Relaxed point defects in Sn2O3 (Iba2)

Each is one defect in a periodic cell, named by the atoms that it adds and removes. Nearby atoms may have rearranged, and its site needn't be the most stable one. Unless it was free, the lattice is the bulk crystal's, which may come from another functional.

One Sn vacancy (O48Sn31, charge +2), loosely relaxed in r2SCAN+rVV10:
79
Lattice="-2.8542 -10.0259 2.6426 11.4166 0 0 5.7083 0 10.5704" pbc="T T T"
Sn 10.441 -3.871 1.311
Sn 4.722 -3.781 1.315
Sn 7.522 -1.441 1.415
Sn 1.658 -1.417 1.47
O 3.493 -5.086 2.211
O 9.148 -5.129 2.21
O 0.637 -4.926 2.209
O 6.327 -4.855 2.206
O 2.685 -7.505 2.755
O 8.032 -7.355 3.012
O 10.922 -2.687 2.955
O 5.187 -2.628 3
O -0.558 -7.503 3.16
O 5.265 -7.545 3.246
O 2.278 -2.479 3.175
O 7.998 -2.429 3.18
Sn 9.561 -6.221 3.943
Sn 3.8 -6.244 3.962
Sn 0.959 -3.862 3.96
Sn 6.674 -3.824 3.96
Sn 6.844 -8.64 4.077
Sn 3.883 -1.455 4.086
Sn 9.688 -1.431 4.078
O 7.934 -5.156 4.845
O 2.234 -5.143 4.841
O 5.068 -4.891 4.835
O 10.748 -4.847 4.847
O 9.096 -7.406 5.615
O 6.205 -2.69 5.633
O 11.919 -2.668 5.622
O 3.505 -7.225 5.737
O 6.341 -7.663 5.845
O 0.62 -7.453 5.756
O 3.4 -2.461 5.832
O 9.109 -2.436 5.826
Sn 10.581 -8.5 6.517
Sn 1.893 -6.216 6.608
Sn 7.603 -6.225 6.577
Sn 4.718 -3.863 6.599
Sn 10.446 -3.8 6.607
Sn 4.628 -8.619 6.695
Sn 7.433 -1.43 6.716
Sn 13.158 -1.411 6.722
O 9.201 -5.142 7.466
O 6.329 -4.92 7.478
O 12.049 -4.851 7.505
O 3.443 -5.106 7.557
O 2.286 -7.357 8.328
O 7.997 -7.282 8.28
O 5.181 -2.714 8.273
O 10.871 -2.641 8.3
O 10.82 -7.641 8.415
O 5.118 -7.633 8.473
O 7.975 -2.492 8.45
O 13.683 -2.415 8.48
Sn 9.541 -6.207 9.207
Sn 6.656 -3.879 9.242
Sn 6.839 -8.602 9.335
Sn 3.792 -6.258 9.259
Sn 12.394 -3.82 9.257
Sn 9.554 -1.426 9.331
Sn 12.437 -8.61 9.43
Sn 15.376 -1.431 9.351
O 5.06 -4.94 10.137
O 10.769 -4.861 10.127
O 13.62 -5.167 10.167
O 7.962 -5.114 10.16
O 9.056 -7.394 10.792
O 6.216 -2.724 10.908
O 11.943 -2.663 10.936
O 6.29 -7.536 11.05
O 3.362 -7.412 10.961
O 14.832 -2.483 11.089
O 9.138 -2.329 11.144
O 11.878 -7.575 11.158
Sn 7.641 -6.229 11.907
Sn 13.252 -6.239 11.912
Sn 4.766 -8.479 12.079
Sn 10.077 -8.512 12.205

One Sn vacancy (O48Sn31, charge -2), loosely relaxed in r2SCAN+rVV10:
79
Lattice="-2.8542 -10.0259 2.6426 11.4166 0 0 5.7083 0 10.5704" pbc="T T T"
Sn 4.727 -3.816 1.306
Sn 10.448 -3.845 1.308
Sn 1.742 -1.401 1.442
Sn 7.472 -1.433 1.444
O 3.479 -5.103 2.212
O 9.142 -5.082 2.212
O 0.657 -4.887 2.188
O 6.323 -4.894 2.199
O 2.647 -7.516 2.778
O 8.03 -7.31 3.008
O 5.199 -2.697 2.985
O 10.921 -2.693 2.967
O -0.548 -7.405 3.068
O 2.298 -2.461 3.19
O 7.996 -2.469 3.208
O 5.239 -7.563 3.261
Sn 3.796 -6.271 3.948
Sn 9.574 -6.218 3.934
Sn 0.985 -3.836 3.944
Sn 6.666 -3.845 3.95
Sn 6.863 -8.63 4.078
Sn 3.967 -1.412 4.081
Sn 9.675 -1.431 4.078
O 2.215 -5.171 4.822
O 7.941 -5.126 4.843
O 5.057 -4.915 4.834
O 10.767 -4.842 4.832
O 9.085 -7.332 5.611
O 6.222 -2.73 5.638
O 11.953 -2.692 5.619
O 3.472 -7.253 5.717
O 0.543 -7.527 5.848
O 3.421 -2.467 5.83
O 9.136 -2.452 5.844
O 6.322 -7.624 5.853
Sn 10.456 -8.597 6.592
Sn 1.85 -6.272 6.579
Sn 7.609 -6.213 6.57
Sn 4.719 -3.863 6.593
Sn 10.467 -3.818 6.594
Sn 4.621 -8.623 6.704
Sn 7.445 -1.439 6.726
Sn 13.172 -1.406 6.721
O 3.438 -5.121 7.518
O 9.191 -5.116 7.478
O 6.331 -4.916 7.481
O 12.059 -4.879 7.486
O 2.29 -7.334 8.32
O 7.985 -7.265 8.281
O 5.186 -2.724 8.27
O 10.901 -2.687 8.271
O 5.108 -7.587 8.467
O 10.809 -7.583 8.47
O 7.993 -2.477 8.48
O 13.703 -2.444 8.483
Sn 3.787 -6.23 9.248
Sn 9.52 -6.205 9.22
Sn 6.671 -3.851 9.242
Sn 12.388 -3.824 9.234
Sn 6.808 -8.588 9.342
Sn 9.652 -1.391 9.348
Sn 12.424 -8.579 9.428
Sn 15.382 -1.419 9.362
O 13.626 -5.127 10.15
O 5.057 -4.907 10.125
O 10.767 -4.876 10.117
O 7.942 -5.111 10.166
O 9.051 -7.354 10.824
O 3.365 -7.333 10.939
O 6.228 -2.705 10.912
O 11.948 -2.71 10.923
O 6.274 -7.544 11.06
O 14.844 -2.462 11.118
O 9.155 -2.398 11.133
O 11.91 -7.548 11.167
Sn 7.607 -6.264 11.918
Sn 13.281 -6.229 11.893
Sn 4.687 -8.563 12.091
Sn 10.071 -8.572 12.19

One Sn vacancy (O48Sn31, charge -4), loosely relaxed in r2SCAN+rVV10:
79
Lattice="-2.8542 -10.0259 2.6426 11.4166 0 0 5.7083 0 10.5704" pbc="T T T"
Sn 4.751 -3.855 1.326
Sn 10.407 -3.858 1.327
Sn 7.481 -1.385 1.425
Sn 1.72 -1.491 1.498
O 3.489 -5.161 2.201
O 9.054 -4.965 2.157
O 0.649 -4.878 2.183
O 6.312 -4.941 2.23
O 8.172 -7.695 2.67
O 10.936 -2.648 2.949
O 2.435 -7.388 2.982
O 5.223 -2.713 2.979
O -0.377 -7.906 3.209
O 5.271 -7.528 3.224
O 2.303 -2.541 3.224
O 7.995 -2.361 3.214
Sn 3.894 -6.225 3.947
Sn 6.756 -3.838 3.946
Sn 0.907 -3.872 3.986
Sn 1.213 -8.727 4.063
Sn 3.977 -1.459 4.087
Sn 9.717 -1.393 4.102
Sn 7.238 -8.55 4.27
O 2.28 -5.13 4.816
O 5.055 -4.834 4.826
O 7.916 -5.047 4.93
O 10.898 -4.883 4.946
O 3.388 -7.306 5.637
O 6.199 -2.644 5.608
O 11.924 -2.555 5.62
O 8.802 -7.65 5.666
O 0.621 -7.633 5.824
O 6.202 -7.447 5.803
O 3.416 -2.452 5.87
O 9.12 -2.407 5.859
Sn 1.845 -6.18 6.528
Sn 7.656 -6.179 6.532
Sn 10.442 -3.831 6.548
Sn 4.662 -8.582 6.64
Sn 10.32 -8.621 6.589
Sn 4.766 -3.82 6.587
Sn 7.441 -1.396 6.724
Sn 13.185 -1.364 6.722
O 9.223 -5.153 7.496
O 3.475 -5.11 7.455
O 6.345 -4.886 7.494
O 12.076 -4.854 7.492
O 2.262 -7.261 8.238
O 7.92 -7.225 8.344
O 5.175 -2.697 8.28
O 10.854 -2.715 8.277
O 5.064 -7.569 8.436
O 10.766 -7.58 8.415
O 7.965 -2.478 8.476
O 13.67 -2.408 8.496
Sn 3.773 -6.184 9.205
Sn 12.367 -3.811 9.237
Sn 12.471 -8.532 9.334
Sn 9.488 -6.215 9.251
Sn 6.656 -3.852 9.251
Sn 6.711 -8.55 9.392
Sn 9.613 -1.442 9.371
Sn 15.376 -1.378 9.352
O 13.617 -5.108 10.107
O 5.05 -4.892 10.1
O 10.748 -4.875 10.114
O 7.932 -5.11 10.183
O 3.377 -7.305 10.841
O 9.098 -7.333 10.938
O 6.207 -2.724 10.918
O 11.946 -2.712 10.938
O 11.967 -7.433 11.042
O 6.232 -7.548 11.117
O 9.123 -2.492 11.133
O 14.863 -2.386 11.106
Sn 7.563 -6.258 11.917
Sn 13.403 -6.196 11.954
Sn 10.439 -8.523 12.065
Sn 4.315 -8.636 12.229

One Sn vacancy (O48Sn31, charge +1, atomic moments summing to 0.8 μB), loosely relaxed in r2SCAN+rVV10:
79
Lattice="-2.8542 -10.0259 2.6426 11.4166 0 0 5.7083 0 10.5704" pbc="T T T"
Sn 10.446 -3.868 1.31
Sn 4.721 -3.79 1.315
Sn 7.511 -1.445 1.425
Sn 1.673 -1.417 1.466
O 3.491 -5.09 2.213
O 9.148 -5.123 2.207
O 0.639 -4.928 2.207
O 6.327 -4.862 2.205
O 2.673 -7.509 2.763
O 8.033 -7.344 3.006
O 10.927 -2.694 2.952
O 5.187 -2.64 2.997
O -0.555 -7.486 3.16
O 5.261 -7.541 3.244
O 2.281 -2.479 3.179
O 8.001 -2.442 3.189
Sn 9.556 -6.216 3.943
Sn 3.799 -6.252 3.958
Sn 0.962 -3.859 3.955
Sn 6.67 -3.827 3.959
Sn 6.844 -8.633 4.076
Sn 3.897 -1.446 4.085
Sn 9.694 -1.428 4.081
O 7.932 -5.152 4.843
O 2.23 -5.146 4.837
O 5.063 -4.896 4.832
O 10.749 -4.845 4.844
O 9.102 -7.39 5.615
O 6.206 -2.7 5.631
O 11.928 -2.676 5.622
O 3.498 -7.227 5.735
O 6.34 -7.645 5.843
O 0.606 -7.465 5.774
O 3.403 -2.462 5.833
O 9.114 -2.442 5.831
Sn 10.559 -8.525 6.522
Sn 1.888 -6.224 6.602
Sn 7.606 -6.222 6.576
Sn 4.722 -3.861 6.595
Sn 10.448 -3.8 6.606
Sn 4.634 -8.618 6.704
Sn 7.43 -1.426 6.719
Sn 13.157 -1.41 6.72
O 3.441 -5.104 7.547
O 9.204 -5.138 7.467
O 6.33 -4.917 7.476
O 12.05 -4.856 7.5
O 2.279 -7.346 8.328
O 7.997 -7.268 8.277
O 5.175 -2.723 8.277
O 10.877 -2.647 8.296
O 10.812 -7.643 8.418
O 5.119 -7.612 8.477
O 7.975 -2.502 8.459
O 13.683 -2.417 8.482
Sn 9.538 -6.212 9.208
Sn 6.66 -3.877 9.242
Sn 6.845 -8.61 9.328
Sn 3.793 -6.251 9.253
Sn 12.389 -3.82 9.252
Sn 9.559 -1.421 9.34
Sn 12.437 -8.605 9.426
Sn 15.377 -1.432 9.357
O 5.06 -4.935 10.136
O 10.769 -4.869 10.123
O 13.624 -5.157 10.164
O 7.961 -5.116 10.163
O 9.056 -7.388 10.797
O 6.222 -2.724 10.91
O 11.941 -2.677 10.934
O 3.36 -7.393 10.953
O 11.883 -7.565 11.149
O 6.294 -7.533 11.053
O 14.836 -2.484 11.094
O 9.138 -2.35 11.151
Sn 7.641 -6.237 11.91
Sn 13.252 -6.237 11.905
Sn 4.76 -8.461 12.079
Sn 10.074 -8.523 12.204

One Sn vacancy (O48Sn31, charge -1, atomic moments summing to 0.8 μB), loosely relaxed in r2SCAN+rVV10:
79
Lattice="-2.8542 -10.0259 2.6426 11.4166 0 0 5.7083 0 10.5704" pbc="T T T"
Sn 4.72 -3.81 1.305
Sn 10.441 -3.846 1.309
Sn 1.721 -1.409 1.445
Sn 7.473 -1.431 1.441
O 3.477 -5.097 2.211
O 9.136 -5.085 2.21
O 0.65 -4.893 2.189
O 6.318 -4.88 2.202
O 2.654 -7.512 2.774
O 8.031 -7.318 3.005
O 5.187 -2.677 2.994
O 10.92 -2.695 2.966
O -0.544 -7.409 3.087
O 5.241 -7.55 3.247
O 2.284 -2.462 3.187
O 7.991 -2.467 3.204
Sn 3.8 -6.263 3.949
Sn 9.564 -6.212 3.929
Sn 0.972 -3.847 3.946
Sn 6.669 -3.843 3.955
Sn 6.848 -8.637 4.066
Sn 3.934 -1.442 4.089
Sn 9.67 -1.433 4.079
O 2.219 -5.162 4.823
O 7.938 -5.144 4.848
O 5.06 -4.907 4.835
O 10.762 -4.851 4.839
O 9.099 -7.359 5.614
O 6.214 -2.716 5.634
O 11.948 -2.695 5.623
O 3.485 -7.24 5.722
O 6.332 -7.63 5.845
O 0.594 -7.514 5.807
O 3.414 -2.476 5.831
O 9.13 -2.457 5.843
Sn 10.515 -8.53 6.563
Sn 1.878 -6.25 6.587
Sn 7.605 -6.221 6.577
Sn 4.729 -3.867 6.599
Sn 10.46 -3.82 6.599
Sn 4.629 -8.618 6.707
Sn 7.448 -1.438 6.729
Sn 13.171 -1.418 6.718
O 3.445 -5.112 7.531
O 9.197 -5.134 7.474
O 6.337 -4.915 7.484
O 12.059 -4.881 7.489
O 2.285 -7.332 8.326
O 7.996 -7.282 8.277
O 5.185 -2.722 8.273
O 10.902 -2.682 8.272
O 10.813 -7.612 8.448
O 5.114 -7.583 8.472
O 7.995 -2.486 8.478
O 13.695 -2.429 8.48
Sn 9.519 -6.21 9.22
Sn 6.671 -3.855 9.245
Sn 12.387 -3.824 9.238
Sn 6.808 -8.598 9.344
Sn 3.793 -6.23 9.255
Sn 9.643 -1.395 9.343
Sn 12.442 -8.588 9.436
Sn 15.385 -1.416 9.364
O 5.061 -4.907 10.131
O 10.764 -4.879 10.115
O 7.943 -5.117 10.165
O 13.626 -5.129 10.153
O 9.048 -7.368 10.817
O 3.361 -7.342 10.943
O 6.224 -2.699 10.913
O 11.937 -2.705 10.924
O 6.272 -7.553 11.068
O 14.839 -2.464 11.109
O 9.143 -2.38 11.141
O 11.903 -7.546 11.151
Sn 7.608 -6.261 11.917
Sn 13.27 -6.225 11.896
Sn 4.69 -8.539 12.097
Sn 10.068 -8.578 12.195

One Sn vacancy (O48Sn31, charge -3, atomic moments summing to 0.7 μB), loosely relaxed in r2SCAN+rVV10:
79
Lattice="-2.8542 -10.0259 2.6426 11.4166 0 0 5.7083 0 10.5704" pbc="T T T"
Sn 10.409 -3.896 1.323
Sn 4.77 -3.825 1.325
Sn 7.501 -1.397 1.438
Sn 1.694 -1.505 1.497
O 9.245 -5.275 2.046
O 3.539 -5.159 2.201
O 0.668 -4.886 2.204
O 6.375 -4.876 2.213
O 8.198 -7.698 2.633
O 2.429 -7.368 2.98
O 5.23 -2.691 2.988
O 10.908 -2.691 2.957
O 5.295 -7.494 3.192
O 2.296 -2.547 3.222
O 8.03 -2.414 3.196
O -0.403 -8.219 3.448
Sn 3.914 -6.219 3.958
Sn 0.909 -3.869 3.999
Sn 6.74 -3.811 3.978
Sn 3.952 -1.451 4.088
Sn 9.728 -1.408 4.108
Sn 1.414 -8.781 4.165
Sn 7.253 -8.542 4.274
O 2.3 -5.12 4.811
O 5.061 -4.819 4.833
O 7.925 -5.031 4.918
O 10.932 -4.912 4.974
O 8.784 -7.625 5.642
O 3.368 -7.335 5.61
O 6.183 -2.607 5.621
O 11.89 -2.535 5.611
O 0.652 -7.646 5.813
O 6.189 -7.439 5.791
O 3.392 -2.444 5.866
O 9.103 -2.4 5.867
Sn 10.317 -8.615 6.526
Sn 1.829 -6.159 6.514
Sn 7.64 -6.16 6.524
Sn 10.431 -3.828 6.548
Sn 4.662 -8.581 6.648
Sn 4.747 -3.798 6.59
Sn 7.438 -1.383 6.743
Sn 13.165 -1.353 6.724
O 3.466 -5.109 7.431
O 9.206 -5.138 7.496
O 6.339 -4.861 7.476
O 12.067 -4.844 7.498
O 2.254 -7.258 8.209
O 7.897 -7.201 8.344
O 5.159 -2.695 8.287
O 10.838 -2.711 8.281
O 5.069 -7.557 8.443
O 10.756 -7.577 8.377
O 7.941 -2.445 8.503
O 13.664 -2.414 8.49
Sn 3.759 -6.174 9.171
Sn 9.495 -6.215 9.234
Sn 6.649 -3.853 9.242
Sn 12.357 -3.805 9.237
Sn 12.457 -8.54 9.297
Sn 6.708 -8.502 9.434
Sn 9.616 -1.438 9.386
Sn 15.357 -1.403 9.371
O 13.607 -5.121 10.102
O 5.05 -4.914 10.076
O 10.755 -4.882 10.126
O 7.942 -5.097 10.177
O 3.293 -7.403 10.742
O 9.052 -7.35 10.914
O 6.195 -2.76 10.925
O 11.937 -2.678 10.919
O 11.924 -7.449 11.019
O 9.124 -2.486 11.143
O 14.842 -2.456 11.106
O 6.162 -7.464 11.217
Sn 7.619 -6.201 11.92
Sn 13.333 -6.21 11.911
Sn 10.407 -8.534 12.069
Sn 4.395 -8.216 12.294

One O vacancy (O47Sn32, charge +2), loosely relaxed in r2SCAN+rVV10:
79
Lattice="-2.8542 -10.0259 2.6426 11.4166 0 0 5.7083 0 10.5704" pbc="T T T"
Sn 4.749 -3.823 1.3
Sn 10.467 -3.813 1.301
Sn 1.803 -1.42 1.429
Sn 7.492 -1.419 1.429
O 3.471 -5.125 2.189
O 9.177 -5.121 2.17
O 6.336 -4.899 2.233
O 0.576 -4.987 2.257
O 8.205 -7.352 2.945
O 2.368 -7.364 2.991
O 5.143 -2.677 2.981
O 10.866 -2.744 3.013
O 5.198 -7.516 3.174
O 2.266 -2.463 3.187
O 7.984 -2.453 3.196
Sn 3.846 -6.166 3.93
Sn 9.349 -5.984 4.004
Sn 0.962 -3.828 3.957
Sn 6.605 -3.741 3.963
Sn 6.83 -8.594 4.082
Sn 3.908 -1.415 4.102
Sn 9.666 -1.419 4.086
Sn 1.826 -8.782 4.433
O 2.223 -5.142 4.844
O 7.82 -5.052 4.909
O 5.048 -4.855 4.867
O 10.774 -4.916 4.878
O 3.3 -7.46 5.53
O 9.061 -7.272 5.569
O 11.905 -2.709 5.633
O 0.593 -7.599 5.695
O 6.186 -2.625 5.655
O 6.25 -7.557 5.834
O 3.377 -2.453 5.839
O 9.097 -2.436 5.849
Sn 10.325 -8.585 6.629
Sn 1.836 -6.192 6.577
Sn 7.546 -6.205 6.647
Sn 4.71 -3.787 6.619
Sn 10.423 -3.792 6.63
Sn 13.127 -1.41 6.732
Sn 4.636 -8.631 6.775
Sn 7.448 -1.409 6.772
O 3.478 -5.167 7.438
O 9.163 -5.117 7.494
O 6.303 -4.881 7.507
O 12.023 -4.886 7.493
O 2.352 -7.354 8.203
O 8.063 -7.344 8.263
O 5.194 -2.685 8.298
O 10.905 -2.673 8.294
O 10.875 -7.531 8.392
O 5.18 -7.561 8.492
O 7.996 -2.464 8.491
O 13.715 -2.468 8.463
Sn 3.825 -6.199 9.195
Sn 9.545 -6.212 9.229
Sn 12.393 -3.813 9.242
Sn 12.498 -8.607 9.316
Sn 6.678 -3.827 9.255
Sn 6.868 -8.616 9.4
Sn 9.661 -1.406 9.371
Sn 15.356 -1.399 9.352
O 7.925 -5.156 10.135
O 13.647 -5.144 10.111
O 5.067 -4.902 10.134
O 10.799 -4.906 10.134
O 3.321 -7.378 10.831
O 9.044 -7.369 10.884
O 11.966 -2.708 10.933
O 6.278 -2.729 10.96
O 11.965 -7.567 11.092
O 9.152 -2.464 11.106
O 14.862 -2.444 11.112
O 6.22 -7.577 11.183
Sn 13.272 -6.204 11.845
Sn 4.53 -8.599 11.931
Sn 7.597 -6.22 11.888
Sn 10.316 -8.608 12.011

One O vacancy (O47Sn32, charge -2), loosely relaxed in r2SCAN+rVV10:
79
Lattice="-2.8542 -10.0259 2.6426 11.4166 0 0 5.7083 0 10.5704" pbc="T T T"
Sn 4.721 -3.797 1.306
Sn 10.409 -3.81 1.297
Sn 7.415 -1.31 1.425
Sn 1.677 -1.351 1.455
O 3.468 -5.113 2.213
O 9.086 -5.017 2.195
O 0.591 -4.905 2.22
O 6.291 -4.904 2.182
O 2.308 -7.333 3.016
O 7.9 -7.292 2.997
O 5.168 -2.745 3.02
O 10.881 -2.68 2.979
O 5.094 -7.614 3.191
O 2.268 -2.461 3.18
O 7.947 -2.393 3.181
Sn 9.709 -6.336 3.825
Sn 3.816 -6.212 3.944
Sn 6.723 -3.863 3.931
Sn 0.949 -3.81 3.958
Sn 3.948 -1.423 4.046
Sn 1.486 -8.964 4.145
Sn 6.823 -8.653 4.068
Sn 9.637 -1.388 4.051
O 8.004 -5.144 4.815
O 5.101 -4.931 4.839
O 2.237 -5.102 4.85
O 10.799 -4.854 4.866
O 9.121 -7.347 5.639
O 6.265 -2.758 5.632
O 11.958 -2.674 5.648
O 0.66 -7.67 5.749
O 3.445 -7.242 5.677
O 6.298 -7.578 5.816
O 3.455 -2.463 5.821
O 9.139 -2.421 5.829
Sn 7.636 -6.206 6.542
Sn 10.372 -8.646 6.63
Sn 1.871 -6.216 6.573
Sn 4.753 -3.861 6.585
Sn 10.444 -3.805 6.588
Sn 4.625 -8.613 6.675
Sn 7.44 -1.423 6.715
Sn 13.215 -1.408 6.702
O 3.465 -5.124 7.511
O 9.191 -5.116 7.491
O 6.353 -4.919 7.482
O 12.04 -4.896 7.484
O 2.297 -7.316 8.277
O 7.98 -7.275 8.302
O 5.181 -2.714 8.26
O 10.872 -2.705 8.285
O 10.829 -7.574 8.424
O 5.101 -7.586 8.462
O 7.985 -2.446 8.483
O 13.696 -2.446 8.461
Sn 9.518 -6.212 9.227
Sn 6.667 -3.831 9.234
Sn 12.375 -3.807 9.236
Sn 12.485 -8.609 9.339
Sn 3.796 -6.23 9.265
Sn 6.747 -8.563 9.4
Sn 9.643 -1.393 9.381
Sn 15.378 -1.407 9.373
O 13.608 -5.133 10.12
O 5.068 -4.903 10.125
O 10.76 -4.884 10.129
O 7.941 -5.108 10.157
O 9.077 -7.322 10.92
O 6.215 -2.707 10.911
O 11.919 -2.667 10.913
O 3.401 -7.319 10.971
O 11.942 -7.556 11.076
O 14.811 -2.459 11.083
O 9.103 -2.419 11.138
O 6.253 -7.509 11.166
Sn 7.603 -6.192 11.906
Sn 13.296 -6.213 11.88
Sn 10.315 -8.625 11.998
Sn 4.745 -8.455 12.427

One O vacancy (O47Sn32, charge -4), loosely relaxed in r2SCAN+rVV10:
79
Lattice="-2.8542 -10.0259 2.6426 11.4166 0 0 5.7083 0 10.5704" pbc="T T T"
Sn 4.748 -3.852 1.323
Sn 10.477 -3.772 1.323
Sn 1.78 -1.427 1.405
Sn 7.495 -1.477 1.477
O 9.159 -5.032 2.122
O 3.512 -5.18 2.224
O 0.632 -4.88 2.159
O 6.331 -4.92 2.239
O 10.913 -2.506 2.875
O 2.411 -7.433 2.953
O 8.183 -7.26 3.01
O 5.212 -2.692 2.971
O 2.399 -2.402 3.117
O -0.462 -7.874 3.161
O 5.246 -7.579 3.223
O 8.023 -2.461 3.21
Sn 3.879 -6.293 3.986
Sn 9.823 -6.1 3.998
Sn 6.714 -3.806 3.974
Sn 1.197 -8.72 4.089
Sn 0.981 -3.69 4.105
Sn 3.99 -1.43 4.11
Sn 7.069 -8.549 4.176
Sn 9.896 -1.219 4.222
O 5.075 -4.884 4.84
O 2.337 -5.315 4.871
O 7.876 -5.111 4.931
O 11.718 -1.746 5.479
O 3.378 -7.51 5.643
O 8.904 -7.543 5.642
O 6.099 -2.627 5.6
O 0.552 -7.618 5.818
O 6.213 -7.54 5.842
O 3.295 -2.499 5.821
O 8.943 -2.098 5.857
Sn 10.317 -3.822 6.41
Sn 1.907 -6.276 6.595
Sn 7.588 -6.232 6.62
Sn 4.682 -3.827 6.569
Sn 4.656 -8.708 6.736
Sn 10.303 -8.653 6.706
Sn 7.27 -1.269 6.705
Sn 13.169 -1.174 6.745
O 3.514 -5.192 7.485
O 12.097 -4.959 7.487
O 6.309 -4.892 7.477
O 9.137 -5.233 7.56
O 2.342 -7.364 8.29
O 7.991 -7.397 8.327
O 10.804 -2.817 8.28
O 5.1 -2.74 8.271
O 7.894 -2.423 8.427
O 13.6 -2.443 8.449
O 5.127 -7.594 8.483
O 10.833 -7.631 8.496
Sn 12.33 -3.875 9.193
Sn 6.655 -3.838 9.215
Sn 9.507 -6.254 9.261
Sn 3.819 -6.219 9.253
Sn 9.616 -1.49 9.277
Sn 15.279 -1.428 9.299
Sn 6.762 -8.658 9.38
Sn 12.542 -8.643 9.398
O 13.615 -5.165 10.107
O 7.91 -5.146 10.138
O 5.065 -4.887 10.116
O 10.781 -4.963 10.165
O 3.408 -7.324 10.935
O 11.97 -2.77 10.929
O 6.25 -2.695 10.871
O 9.1 -7.336 10.954
O 6.286 -7.596 11.117
O 9.137 -2.518 11.056
O 14.841 -2.446 11.058
O 12.026 -7.581 11.151
Sn 7.586 -6.21 11.916
Sn 13.353 -6.188 11.921
Sn 4.622 -8.703 11.973
Sn 10.354 -8.597 12.069

One O vacancy (O47Sn32, charge +1, atomic moments summing to 0.7 μB), loosely relaxed in r2SCAN+rVV10:
79
Lattice="-2.8542 -10.0259 2.6426 11.4166 0 0 5.7083 0 10.5704" pbc="T T T"
Sn 4.746 -3.81 1.299
Sn 10.438 -3.811 1.305
Sn 1.773 -1.427 1.441
Sn 7.473 -1.419 1.434
O 3.469 -5.1 2.203
O 9.127 -5.083 2.174
O 0.583 -4.946 2.242
O 6.304 -4.91 2.21
O 2.304 -7.317 3.002
O 7.989 -7.316 2.969
O 5.182 -2.711 2.994
O 10.888 -2.708 2.996
O 5.105 -7.564 3.163
O 2.284 -2.475 3.191
O 7.993 -2.448 3.189
Sn 3.825 -6.171 3.932
Sn 9.516 -6.172 3.928
Sn 6.678 -3.819 3.947
Sn 0.959 -3.825 3.963
Sn 6.768 -8.595 4.064
Sn 3.953 -1.449 4.098
Sn 9.666 -1.415 4.082
Sn 1.778 -8.757 4.421
O 7.938 -5.125 4.843
O 2.236 -5.128 4.865
O 5.085 -4.915 4.858
O 10.79 -4.894 4.873
O 3.276 -7.467 5.533
O 9.07 -7.344 5.599
O 6.213 -2.7 5.626
O 11.917 -2.69 5.634
O 0.588 -7.603 5.738
O 6.235 -7.547 5.822
O 3.403 -2.482 5.834
O 9.107 -2.446 5.832
Sn 1.846 -6.198 6.596
Sn 7.586 -6.209 6.589
Sn 4.734 -3.832 6.6
Sn 10.425 -3.8 6.604
Sn 10.326 -8.628 6.65
Sn 7.434 -1.412 6.723
Sn 13.16 -1.422 6.721
Sn 4.641 -8.631 6.76
O 3.498 -5.196 7.447
O 9.18 -5.128 7.48
O 6.337 -4.895 7.489
O 12.029 -4.886 7.49
O 2.339 -7.357 8.24
O 8.03 -7.321 8.271
O 5.182 -2.708 8.276
O 10.881 -2.687 8.288
O 10.855 -7.554 8.403
O 5.151 -7.57 8.488
O 13.706 -2.48 8.461
O 7.978 -2.444 8.479
Sn 3.817 -6.221 9.235
Sn 9.535 -6.21 9.216
Sn 6.671 -3.823 9.238
Sn 12.379 -3.819 9.237
Sn 12.487 -8.63 9.316
Sn 15.358 -1.413 9.339
Sn 6.82 -8.586 9.414
Sn 9.635 -1.398 9.353
O 13.626 -5.161 10.106
O 7.949 -5.109 10.13
O 5.058 -4.891 10.127
O 10.787 -4.903 10.131
O 3.378 -7.351 10.932
O 9.058 -7.332 10.896
O 6.255 -2.726 10.945
O 11.962 -2.712 10.925
O 11.957 -7.574 11.066
O 6.254 -7.465 11.136
O 9.147 -2.443 11.114
O 14.846 -2.435 11.105
Sn 7.62 -6.162 11.88
Sn 13.256 -6.208 11.855
Sn 10.307 -8.618 11.972
Sn 4.675 -8.246 12.292
